Relaxed structures: amorphous SiO2/HfO2 with an oxide layer of 50% Ho and 50% Zr

Each slab has the added oxide between SiO2 below and HfO2 above. Learned potentials melted, quenched and relaxed it. DFT then relaxed only its middle, for up to 12 steps.

A slab (Hf24Ho4O110Si24Zr4), relaxed in r2SCAN:
166
Lattice="10.5 0 0 0 10.5 0 0 0 29" pbc="T T F"
O 3.78 10.468 5.086
O 1.109 0.936 5.165
O 6.567 9.819 5.345
O 9.047 0.356 5.376
O 8.426 7.992 5.503
Si 2.573 0.771 5.846
Si 8.095 9.594 5.877
Si 10.237 1.318 6
O 10.096 2.97 6.01
O 6.473 6.124 6.002
Si 5.128 10.182 6.01
O 3.135 2.263 6.184
O 8.878 5.301 6.249
Si 7.968 6.648 6.359
O 5.051 3.951 6.529
O 5.435 1.147 6.692
O 4.681 8.892 6.895
Si 4.541 2.48 6.98
Si 9.962 4.317 6.972
Si 5.628 5.337 7.153
O 0.673 5.413 7.252
O 2.347 10.496 7.281
O 8.275 9.634 7.49
O 10.433 0.871 7.555
O 2.32 7.533 7.67
O 4.578 6.407 7.76
O 7.896 7.128 7.928
Si 3.906 7.888 7.909
Si 0.96 6.769 8.146
O 10.276 7.886 8.133
Si 1.273 0.52 8.386
O 9.624 3.639 8.419
O 6.603 4.826 8.351
Si 8.754 8.41 8.442
O 4.354 2.448 8.587
O 1.829 1.865 9.121
O 4.188 8.465 9.4
O 1.069 9.821 9.43
Si 3.136 2.742 9.616
O 1.096 6.352 9.705
O 2.59 4.274 9.766
Si 9.318 3.372 9.97
Si 6.598 4.801 9.976
O 8.436 8.779 9.963
O 9.11 1.793 10.346
O 8.076 4.242 10.419
O 5.486 3.88 10.623
Si 2.189 5.59 10.606
O 6.524 6.266 10.641
O 3.499 6.448 10.913
Si 3.888 8.033 10.939
Si 1.161 9.497 11.021
O 3.47 2.291 11.114
O 10.49 3.726 11.095
O 2.602 8.895 11.413
O 0.021 8.426 11.471
Si 8.939 8.734 11.499
O 0.827 0.355 11.756
Si 8.711 1.345 11.843
O 5.077 8.162 12.006
O 1.48 5.459 12.115
O 8.611 10.223 12.12
O 7.141 1.7 12.213
Ho 5.257 2.856 12.421
Ho 1.855 1.933 12.488
Si 0.171 4.531 12.495
Zr 6.46 6.794 12.516
O 8.173 7.726 12.46
O 9.357 5.158 13.19
O 3.819 1.221 13.318
O 9.42 1.797 13.252
O 6.428 4.747 13.319
O 0.892 3.606 13.65
O 3.898 4.336 13.958
Zr 7.521 0.706 14.088
O 6.437 9.702 14.276
Si 3.142 0.399 14.513
O 1.658 1.044 14.561
O 5.675 6.851 14.573
O 3.149 9.319 14.58
O 6.136 2.159 14.667
Zr 2.178 5.122 14.792
Si 9.384 5.403 14.838
Zr 5.517 4.961 15.019
O 0.379 5.933 15.106
O 8.348 6.54 15.342
Ho 10.489 2.037 15.443
Ho 4.991 8.686 15.351
O 9.07 3.952 15.636
O 8.726 0.494 15.669
O 3.227 6.566 15.788
O 4.099 0.759 15.876
Si 5.263 1.917 16.009
O 1.9 3.756 16.198
O 4.705 3.375 16.393
O 6.861 5.244 17.115
O 6.806 8.84 17.129
O 6.289 1.429 17.178
Hf 8.023 7.126 17.221
O 1.16 1.118 17.297
O 4.253 8.909 17.525
Hf 8.161 0.01 17.599
O 9.181 1.97 17.626
O 9.295 8.762 17.634
Hf 8.315 3.825 17.664
O 4.367 5.422 17.725
Hf 3.147 7.121 17.714
O 9.346 5.55 17.8
Hf 3.059 3.792 17.851
Hf 2.781 0.024 18.036
O 1.736 8.601 17.969
O 3.698 1.849 18.163
O 1.9 5.721 18.322
Hf 0.27 1.766 19.042
O 6.795 3.461 18.993
O 6.875 7.062 19.028
Hf 5.49 1.798 19.142
O 1.451 3.399 19.072
Hf 5.748 5.293 19.097
Hf 5.677 8.83 19.06
Hf 0.174 8.937 19.145
O 6.803 0.076 19.196
Hf 0.247 5.232 19.213
O 9.444 0.096 19.462
O 9.474 3.611 19.546
O 1.517 0.126 19.565
O 4.375 3.689 19.644
O 4.299 7.192 19.566
O 4.292 10.454 19.605
O 9.992 7.113 19.689
O 0.243 1.844 21.253
O 5.496 1.845 21.259
O 0.246 5.34 21.252
O 5.495 5.346 21.26
O 0.245 8.841 21.253
O 5.499 8.841 21.258
O 8.216 1.845 21.447
O 8.218 5.348 21.446
O 8.22 8.845 21.447
O 2.97 1.847 21.455
O 2.969 5.348 21.454
O 2.968 8.849 21.455
Hf 4.084 0.097 21.747
Hf 9.333 0.097 21.735
Hf 4.085 3.599 21.744
Hf 9.333 3.596 21.733
Hf 4.082 7.099 21.746
Hf 9.335 7.096 21.734
Hf 1.497 1.846 22.84
Hf 6.75 1.844 22.841
Hf 1.496 5.344 22.84
Hf 6.752 5.346 22.841
Hf 1.495 8.845 22.841
Hf 6.752 8.843 22.841
O 0.204 0.096 23.208
O 5.458 0.095 23.216
O 0.203 3.597 23.208
O 5.457 3.599 23.216
O 0.203 7.096 23.208
O 5.456 7.101 23.215
O 2.644 0.097 23.27
O 7.899 0.095 23.263
O 2.645 3.596 23.268
O 7.897 3.596 23.26
O 2.642 7.096 23.269
O 7.9 7.094 23.264

A slab (Hf24Ho4O110Si24Zr4), relaxed in r2SCAN:
166
Lattice="10.5 0 0 0 10.5 0 0 0 29" pbc="T T F"
O 0.8 4.905 5.101
O 2.121 7.28 5.085
O 0.813 2.128 5.447
O 3.674 9.359 5.391
O 4.831 1.484 5.495
O 10.127 7.461 5.456
O 3.021 3.514 5.562
Si 0.868 6.426 5.669
O 6.137 9.443 5.726
Si 1.425 3.586 5.85
O 0.05 10.174 5.859
Si 4.831 10.38 5.969
Si 3.241 7.932 6.057
O 5.405 4.219 6.235
O 4.287 6.705 6.242
Si 4.372 2.923 6.251
Si 9.913 8.779 6.41
O 6.742 6.724 6.478
Si 0.687 0.964 6.597
O 8.355 8.876 6.64
Si 6.857 8.357 6.722
Si 5.452 5.758 6.848
O 2.126 0.716 7.339
O 1.055 6.288 7.288
O 1.073 3.748 7.425
O 2.691 8.242 7.575
O 4.603 10.493 7.561
O 10.264 1.556 7.82
O 4.023 2.496 7.794
O 0.096 8.623 7.872
Si 3.498 0.993 8.192
Si 1.317 7.613 8.178
O 6.269 8.581 8.208
O 5.309 5.519 8.455
Si 0.381 2.865 8.579
O 9.819 3.918 9.192
O 3.316 0.679 9.727
O 1.363 7.518 9.761
Si 6.416 8.699 9.837
O 1.159 2.188 9.854
Si 5.058 5.987 9.974
O 3.507 6.335 10.258
O 5.887 7.283 10.375
O 5.525 9.935 10.353
O 7.788 8.842 10.701
Si 9.632 4.01 10.806
Si 2.541 7.483 10.856
Si 4.046 10.308 10.865
O 5.463 4.892 11.119
O 8.334 4.887 11.092
O 3.248 8.915 11.105
Si 0.448 1.645 11.243
O 9.519 2.437 11.287
O 0.552 4.561 11.47
O 0.413 0.159 11.797
O 9.891 7.953 11.83
O 4.09 0.815 12.112
O 3.204 4.106 12.118
O 1.825 7.046 12.237
Si 8.37 8.428 12.172
O 1.378 2.291 12.482
Si 1.642 3.901 12.485
Si 4.567 4.868 12.506
Zr 7.585 5.076 12.902
Si 0.492 7.632 12.932
O 7.705 7.12 12.984
O 4.269 6.367 13.078
O 8.388 9.51 13.37
O 5.685 4.332 13.579
Si 4.088 0.945 13.74
O 9.009 4.337 13.723
Hf 0.738 0.41 13.854
O 0.84 8.843 13.936
O 1.445 4.375 14.007
O 10.336 6.538 13.973
O 5.419 0.086 14.168
O 2.666 0.423 14.287
O 9.742 1.62 14.329
O 4.223 2.399 14.433
Ho 7.763 0.705 14.646
Si 0.869 5.611 14.857
O 7.221 2.842 14.997
Hf 4.186 6.743 15.004
O 2.095 6.603 15.17
Ho 8.216 7.625 15.273
O 5.93 7.695 15.265
Ho 9.204 3.33 15.643
O 3.563 8.634 15.579
Zr 5.494 3.23 15.697
Hf 5.341 9.532 15.911
O 0.427 10.333 15.869
O 7.616 5.672 16.022
O 7.454 9.579 16.02
O 0.193 4.917 16.12
Zr 1.509 8.508 16.148
O 4.355 5.212 16.251
O 5.925 1.173 16.545
O 10.381 7.445 16.688
O 8.765 1.357 16.934
O 5.87 3.78 17.738
O 2.551 7.355 17.745
Zr 0.003 0.252 17.822
O 8.998 4.149 17.837
Hf 7.248 0.279 17.889
Hf 7.217 5.381 17.935
O 5.57 9.477 17.919
O 1.758 9.712 17.859
Hf 0.076 5.68 18.105
O 8.938 9.581 18.116
O 1.946 4.717 18.156
Hf 3.72 5.734 18.318
O 5.711 6.635 18.411
O 8.621 6.619 18.655
O 0.172 1.925 18.921
O 3.915 1.895 19.026
O 7.274 1.708 19.345
Ho 2.098 2.979 19.436
Hf 2.149 8.386 19.4
Hf 5.47 2.866 19.515
Hf 8.995 3.051 19.524
O 0.483 7.14 19.455
Hf 5.347 8.337 19.568
Hf 9.203 8.286 19.605
O 7.314 4.319 19.939
O 3.972 4.361 19.897
O 3.685 7.043 19.863
O 0.044 4.375 19.953
O 7.245 9.223 19.971
O 0.273 9.631 19.97
O 3.782 9.559 20.018
O 2.025 3.133 21.619
O 5.522 3.135 21.621
O 9.024 3.129 21.623
O 2.024 8.381 21.635
O 5.523 8.382 21.635
O 9.023 8.378 21.633
O 2.025 0.407 21.822
O 5.527 0.407 21.824
O 9.025 0.402 21.827
O 2.024 5.659 21.82
O 5.53 5.659 21.825
O 9.027 5.657 21.82
Hf 0.275 4.545 22.105
Hf 3.775 4.547 22.105
Hf 7.277 4.545 22.108
Hf 0.276 9.793 22.118
Hf 3.775 9.794 22.118
Hf 7.274 9.792 22.12
Hf 2.026 1.883 23.204
Hf 5.526 1.883 23.205
Hf 9.026 1.878 23.207
Hf 2.026 7.126 23.214
Hf 5.527 7.128 23.216
Hf 9.027 7.125 23.214
O 0.276 0.735 23.637
O 3.776 0.736 23.635
O 7.276 0.734 23.64
O 0.278 3.173 23.576
O 3.772 3.175 23.576
O 7.271 3.172 23.578
O 0.275 5.979 23.636
O 3.775 5.98 23.634
O 7.281 5.979 23.638
O 0.276 8.42 23.59
O 3.774 8.42 23.59
O 7.271 8.419 23.591

A slab (Hf24Ho4O110Si24Zr4), relaxed in r2SCAN:
166
Lattice="10.5 0 0 0 10.5 0 0 0 29" pbc="T T F"
O 8.537 1.519 5.151
O 7.627 9.33 5.188
O 7.318 6.586 5.253
O 8.149 4.062 5.426
O 9.685 7.836 5.383
O 0.241 3.421 5.494
O 1.026 5.926 5.657
Si 9.214 2.897 5.81
O 5.529 4.662 5.798
Si 8.112 7.9 5.818
Si 7.677 0.293 5.882
O 2.837 4.144 6.045
Si 7.079 5.138 5.988
Si 0.442 7.311 6.236
O 6.146 0.677 6.315
Si 1.261 4.443 6.295
O 1.574 8.473 6.502
Si 4.309 4.074 6.724
O 4.557 2.524 7.036
O 8.451 0.153 7.3
O 9.367 2.627 7.408
O 7.882 7.853 7.439
Si 5.653 1.527 7.635
O 7.405 5.312 7.579
O 10.353 6.924 7.687
O 3.285 7.091 7.8
O 0.984 4.418 7.915
Si 2.449 8.462 7.885
Si 8.473 1.536 8.168
O 7.002 2.208 8.238
O 4.376 4.827 8.158
O 3.362 9.729 8.233
Si 7.291 6.694 8.428
O 5.745 7.101 8.576
Si 4.351 6.326 8.734
O 5.235 0.673 8.916
Si 0.231 7.332 9.223
O 1.529 8.281 9.194
Si 0.622 4.377 9.485
O 8.968 1.17 9.638
Si 4.104 10.31 9.622
O 7.925 6.492 9.883
O 2.053 3.888 10.024
O 0.402 5.915 9.976
O 9.719 8.261 10.061
O 9.977 3.467 10.155
O 3.799 6.051 10.225
O 4.797 9.094 10.486
O 3.482 0.808 10.777
Si 3.216 4.661 10.809
Si 9.523 2.047 10.895
Si 8.556 7.579 10.936
O 4.255 3.419 10.983
O 7.42 8.768 11.121
Si 5.88 8.505 11.53
O 0.175 1.285 11.665
Si 3.737 2.09 11.792
O 5.723 6.921 11.786
O 8.328 2.2 12.021
O 2.478 5.154 12.187
O 9.106 6.889 12.269
O 2.341 2.525 12.559
Ho 6.916 1.017 13.027
O 4.854 1.855 12.961
O 5.767 9.278 12.994
Si 1.835 3.984 13.116
O 5.131 4.664 13.236
Si 5.667 6.144 13.207
O 0.258 4.092 13.437
Ho 10.443 1.393 13.775
Zr 9.667 6.028 14.012
O 7.069 6.263 13.977
O 4.489 7.16 13.991
O 8.385 10.417 14.06
Si 5.018 8.764 14.41
O 2.692 4.221 14.496
O 0.957 6.623 14.506
O 0.194 9.795 14.743
O 3.854 9.777 14.664
Zr 5.168 3.312 14.789
O 6.719 2.088 14.995
Hf 2.784 6.481 15.138
O 8.866 7.834 15.084
Si 9.143 9.436 15.101
O 1.607 1.675 15.258
O 9.475 2.135 15.564
O 6.02 8.381 15.617
O 8.937 5.349 15.79
Ho 2.052 10.084 15.864
O 5.74 4.957 15.97
Hf 7.108 6.623 15.997
O 4.056 2.401 16.184
Zr 2.172 3.26 16.29
O 2.922 7.962 16.361
Zr 8.076 1.653 16.617
O 3.071 5.235 16.599
O 8.705 9.915 16.642
O 8.299 3.476 17.619
O 0.634 3.678 17.628
O 3.133 0.069 17.715
O 8.305 6.907 17.69
O 0.66 9.895 17.697
Hf 9.561 5.065 17.795
O 5.8 6.753 17.764
Hf 4.641 4.96 17.931
O 0.363 6.823 17.905
O 5.712 10.465 17.899
O 5.755 3.166 18.013
Ho 4.403 8.595 17.962
Hf 9.739 8.547 18.106
Hf 4.378 1.591 18.328
O 3.148 3.375 18.274
O 8.036 1.35 18.833
O 3.393 6.09 19.009
Hf 7.196 3.297 19.379
Hf 7.051 6.83 19.427
O 8.197 8.729 19.394
Hf 1.743 10.323 19.377
Hf 1.521 3.135 19.507
O 8.339 5.114 19.492
Hf 1.704 6.874 19.485
O 2.831 8.618 19.459
Hf 6.928 10.324 19.476
O 2.938 1.484 19.773
O 5.795 5.043 19.809
O 0.402 1.542 19.887
O 0.653 5.011 19.917
O 5.71 8.489 19.87
O 0.322 8.584 19.907
O 5.707 1.558 19.971
O 1.62 3.292 21.574
O 6.867 3.297 21.553
O 1.618 6.797 21.577
O 6.865 6.801 21.556
O 1.62 10.299 21.576
O 6.865 10.308 21.552
O 4.338 3.299 21.758
O 9.592 3.294 21.762
O 4.336 6.801 21.754
O 9.593 6.798 21.764
O 4.336 10.3 21.755
O 9.592 10.296 21.759
Hf 5.455 1.55 22.036
Hf 5.454 5.05 22.037
Hf 5.453 8.552 22.035
Hf 0.21 1.546 22.056
Hf 0.207 5.045 22.059
Hf 0.208 8.548 22.058
Hf 8.115 3.295 23.142
Hf 8.116 6.798 23.143
Hf 8.116 10.299 23.141
Hf 2.874 3.296 23.156
Hf 2.875 6.798 23.157
Hf 2.875 10.298 23.157
O 1.579 1.55 23.533
O 6.823 1.554 23.513
O 1.578 5.047 23.533
O 6.822 5.052 23.51
O 1.579 8.549 23.534
O 6.823 8.557 23.506
O 4.024 1.547 23.574
O 9.265 1.544 23.575
O 4.022 5.05 23.571
O 9.262 5.045 23.574
O 4.023 8.548 23.573
O 9.263 8.549 23.576

A slab (Hf24Ho4O110Si24Zr4), relaxed in r2SCAN:
166
Lattice="10.5 0 0 0 10.5 0 0 0 29" pbc="T T F"
O 0.289 7.352 5.146
O 8.168 8.371 5.145
O 7.539 0.433 5.305
O 5.524 9.154 5.276
O 8.546 5.795 5.354
O 2.95 8.216 5.351
O 7.878 3.098 5.68
Si 9.219 7.242 5.679
Si 7.068 9.426 5.747
O 3.415 0.221 6.007
Si 4.06 9.236 6.006
O 9.895 1.526 6.074
O 10.325 4.081 6.051
Si 1.636 7.568 6.073
Si 8.265 1.59 6.182
O 1.94 2.366 6.2
Si 8.732 4.411 6.173
Si 0.412 2.685 6.616
O 2.099 6.208 6.846
Si 2.875 1.327 7.051
O 9.375 7.399 7.297
O 1.203 8.597 7.263
O 7.112 9.356 7.378
O 4.313 8.902 7.557
O 4.19 2.051 7.697
O 8.316 4.594 7.717
O 7.849 1.303 7.761
O 9.588 9.929 8.01
Si 10.303 8.498 8.06
O 1.874 0.763 8.241
O 0.317 2.795 8.245
O 5.764 4.244 8.246
O 3.12 4.274 8.271
Si 2.657 5.803 8.32
Si 8.041 10.284 8.346
Si 4.426 3.384 8.599
O 3.954 6.67 8.776
Si 7.293 4.334 8.945
Si 4.405 8.182 8.996
Si 0.893 1.654 9.233
O 1.502 6.002 9.485
O 10.498 8.149 9.592
O 5.899 8.197 9.557
O 7.773 2.982 9.743
O 7.615 10.098 9.885
O 10.015 1.241 10.04
O 7.457 5.535 10.029
O 4.582 2.88 10.108
O 3.461 8.742 10.204
O 1.976 2.171 10.381
Si 0.601 6.951 10.487
Si 9.04 2.49 10.624
Si 6.8 8.92 10.677
O 10.149 3.649 10.785
Si 3.496 2.257 11.103
O 9.83 6.232 11.163
Si 8.2 6.252 11.304
O 7.791 7.829 11.298
O 3.961 0.828 11.601
O 1.52 7.676 11.613
Si 3.107 7.995 11.624
O 5.902 9.563 11.846
O 3.881 6.618 11.924
O 8.497 2.163 12.129
Zr 1.026 3.328 12.154
O 3.144 3.362 12.203
Si 4.651 10.257 12.614
O 7.758 5.603 12.715
O 1.556 5.158 12.825
O 3.485 9.07 12.841
O 0.993 1.513 12.957
Hf 3.672 5.325 13.43
O 5.259 4.095 13.501
Si 8.829 2.558 13.685
O 10.05 3.692 13.722
O 0.513 9.558 13.95
O 5.125 0.443 13.96
Si 0.357 0.622 14.15
O 9.33 1.182 14.393
Zr 6.764 5.175 14.424
O 7.543 3.116 14.488
O 5.182 6.503 14.472
Zr 0.825 5.262 14.668
O 2.502 6.458 14.834
Ho 5.375 2.418 14.882
O 2.719 3.822 14.881
O 10.42 7.005 14.968
Ho 1.883 8.539 15.163
O 1.164 0.98 15.545
O 7.635 6.653 15.612
Ho 5.768 7.978 15.925
Hf 2.132 2.543 16.236
O 5.639 4.21 16.189
Hf 9.183 7.705 16.285
O 3.9 9.23 16.256
O 3.933 1.668 16.391
O 0.487 4.14 16.388
O 7.694 9.208 16.434
O 0.333 8.944 16.849
Hf 4.086 0.038 17.735
Ho 4.365 4.966 17.668
O 5.646 6.742 17.74
O 9.707 6.424 17.812
O 6.014 1.188 17.888
O 2.165 1.125 18.034
O 2.462 3.699 17.981
O 2.304 6.314 17.971
Zr 7.495 10.283 18.13
O 9.411 0.712 18.179
Hf 0.78 4.985 18.168
Hf 0.742 10.141 18.403
O 5.603 9.295 18.591
O 2.695 9.252 18.726
O 8 8.568 19.108
O 7.741 3.277 19.286
O 0.394 3.428 19.402
O 4.484 3.579 19.416
Hf 6.024 7.505 19.498
Hf 9.33 2.16 19.637
Hf 6.014 2.329 19.591
Hf 2.51 2.37 19.599
Hf 2.309 7.506 19.574
Hf 9.358 7.236 19.66
O 0.398 8.619 19.654
O 4.089 1.057 19.958
O 4.164 6.659 20.024
O 7.597 0.835 20.106
O 0.72 0.975 20.127
O 0.668 6.106 20.062
O 7.599 6.263 20.111
O 2.395 2.163 21.728
O 5.891 2.16 21.727
O 9.394 2.158 21.727
O 2.387 7.412 21.723
O 5.894 7.409 21.725
O 9.396 7.409 21.725
O 2.392 4.885 21.918
O 5.894 4.883 21.918
O 9.394 4.88 21.914
O 2.394 10.137 21.919
O 5.893 10.133 21.917
O 9.394 10.133 21.916
Hf 0.644 0.753 22.21
Hf 4.144 0.754 22.211
Hf 7.644 0.751 22.209
Hf 0.642 6.003 22.207
Hf 4.143 6.001 22.206
Hf 7.645 6 22.207
Hf 2.393 3.418 23.311
Hf 5.893 3.416 23.31
Hf 9.393 3.416 23.309
Hf 2.392 8.666 23.307
Hf 5.893 8.666 23.306
Hf 9.394 8.665 23.308
O 0.644 2.125 23.682
O 4.144 2.126 23.683
O 7.643 2.124 23.679
O 0.641 4.567 23.736
O 4.143 4.568 23.736
O 7.645 4.567 23.737
O 0.643 7.374 23.681
O 4.139 7.376 23.674
O 7.645 7.374 23.677
O 0.642 9.816 23.737
O 4.144 9.816 23.736
O 7.642 9.815 23.736

A slab (Hf24Ho4O110Si24Zr4), relaxed in r2SCAN:
166
Lattice="10.5 0 0 0 10.5 0 0 0 29" pbc="T T F"
O 8.62 4.161 5.117
O 5.714 4.137 5.309
O 0.747 5.16 5.275
O 2.702 7.331 5.402
O 5.277 7.773 5.589
O 3.892 2.138 5.737
O 7.341 6.293 5.726
Si 7.195 4.681 5.787
Si 10.064 4.243 5.936
O 3.81 9.864 5.914
O 3.202 4.806 6.025
Si 2.022 5.938 5.992
Si 4.367 3.67 6.16
Si 3.845 8.242 6.157
O 0.061 2.708 6.286
Si 6.628 7.547 6.442
O 7.486 8.92 6.375
O 9.301 0.423 6.555
Si 3.911 0.792 6.695
Si 8.727 9.537 7.206
O 7.202 4.192 7.325
O 9.757 8.275 7.288
Si 9.943 1.676 7.41
O 9.688 4.899 7.388
O 1.394 6.51 7.374
O 2.667 0.768 7.705
O 5.21 1.019 7.691
O 4.679 3.568 7.749
O 3.847 7.892 7.76
O 6.277 7.185 8.009
Si 0.535 7.675 8.095
Si 8.517 4.153 8.245
O 1.433 8.998 8.338
O 8.979 2.593 8.361
O 0.371 0.977 8.541
Si 1.675 0.043 8.742
Si 5.148 2.332 8.677
O 8.257 10.079 8.656
Si 4.896 7.31 8.867
O 6.75 2.093 9.127
Si 7.141 0.554 9.324
O 0.006 7.066 9.481
O 4.417 5.942 9.56
O 8.232 4.827 9.667
O 4.256 2.166 9.955
O 5.092 8.405 10.002
O 2.252 0.102 10.211
O 6.29 0.009 10.488
O 2.033 5.767 10.543
Si 0.626 6.458 10.868
Si 3.599 5.685 10.992
Si 8.429 5.37 11.215
Si 5.458 9.287 11.281
O 8.011 6.925 11.396
Si 4.254 2.645 11.533
O 3.749 4.149 11.486
O 10.057 5.365 11.451
Si 2.714 0.175 11.758
O 0.933 7.687 11.854
O 4.094 9.83 11.93
O 5.755 2.516 12.09
O 3.104 1.691 12.175
O 7.521 4.467 12.177
O 4.106 6.618 12.152
O 9.308 9.144 12.209
O 6.58 8.831 12.291
Si 8.027 8.104 12.549
O 1.425 10.173 12.601
Si 0.354 8.896 12.758
Si 6.641 3.453 13.152
O 7.687 2.638 14.03
O 5.461 4.177 14.035
O 8.132 7.718 14.067
Ho 4.345 6.259 14.282
O 0.358 8.642 14.316
O 2.23 6.492 14.645
O 4.908 8.223 14.672
O 4.871 1.168 14.876
O 9.547 0.82 15.223
O 2.503 2.502 15.314
Ho 1.55 4.448 15.465
Ho 8.783 9.221 15.532
Ho 1.255 0.741 15.639
Zr 4.919 9.841 15.678
Zr 4.696 2.956 15.754
Zr 8.481 2.405 15.923
O 10.062 3.572 15.966
O 3.673 4.779 16.012
Zr 1.42 7.694 16.038
O 2.866 9.712 16.247
O 6.873 10.054 16.174
O 6.645 3.454 16.404
O 0.211 6.148 16.397
O 0.148 9.344 16.582
O 2.388 6.783 17.634
O 4.945 0.812 17.802
O 8.546 0.884 17.849
O 1.356 1.047 17.796
O 1.54 4.013 17.847
O 8.314 5.979 17.843
O 4.722 3.415 17.923
Hf 10.054 4.865 17.893
O 5.169 6.018 17.922
O 8.472 8.803 17.945
O 5.018 8.858 17.88
O 8.539 3.456 17.978
Hf 6.736 4.733 18.168
Hf 3.386 4.997 18.203
Hf 6.771 10.116 18.246
Hf 3.242 10.087 18.351
Hf 10.22 10.074 18.449
O 1.507 9.051 18.528
O 10.421 6.368 19.287
Hf 1.461 2.407 19.409
Hf 8.501 7.385 19.446
Hf 4.928 2.151 19.483
Hf 8.529 2.179 19.529
Hf 5.109 7.425 19.473
Hf 1.678 7.385 19.557
O 3.159 1.099 19.686
O 6.733 1.078 19.671
O 10.279 1.125 19.802
O 10.264 3.656 19.841
O 6.8 6.286 19.794
O 3.198 3.614 19.907
O 6.681 3.581 19.852
O 3.369 6.248 19.851
O 6.76 8.828 19.894
O 3.453 8.817 19.962
O 10.053 8.816 20.018
O 1.5 2.446 21.598
O 8.507 2.446 21.598
O 4.999 2.451 21.595
O 1.504 7.695 21.606
O 5.003 7.699 21.603
O 8.512 7.694 21.606
O 1.502 4.973 21.799
O 5.003 4.977 21.791
O 8.504 4.974 21.795
O 1.499 10.223 21.801
O 5.001 10.225 21.795
O 8.504 10.221 21.8
Hf 3.253 3.863 22.079
Hf 6.752 3.864 22.078
Hf 10.253 3.861 22.083
Hf 3.25 9.111 22.088
Hf 6.751 9.112 22.087
Hf 10.253 9.109 22.092
Hf 1.5 1.2 23.186
Hf 5 1.201 23.18
Hf 8.502 1.198 23.184
Hf 1.503 6.446 23.19
Hf 5.005 6.447 23.185
Hf 8.506 6.445 23.189
O 6.749 2.494 23.55
O 3.251 0.055 23.61
O 6.749 0.054 23.608
O 10.25 0.052 23.614
O 3.25 2.496 23.554
O 10.251 2.494 23.559
O 3.257 5.3 23.607
O 6.753 5.301 23.606
O 10.252 5.299 23.611
O 3.252 7.743 23.562
O 6.754 7.743 23.559
O 10.256 7.741 23.568
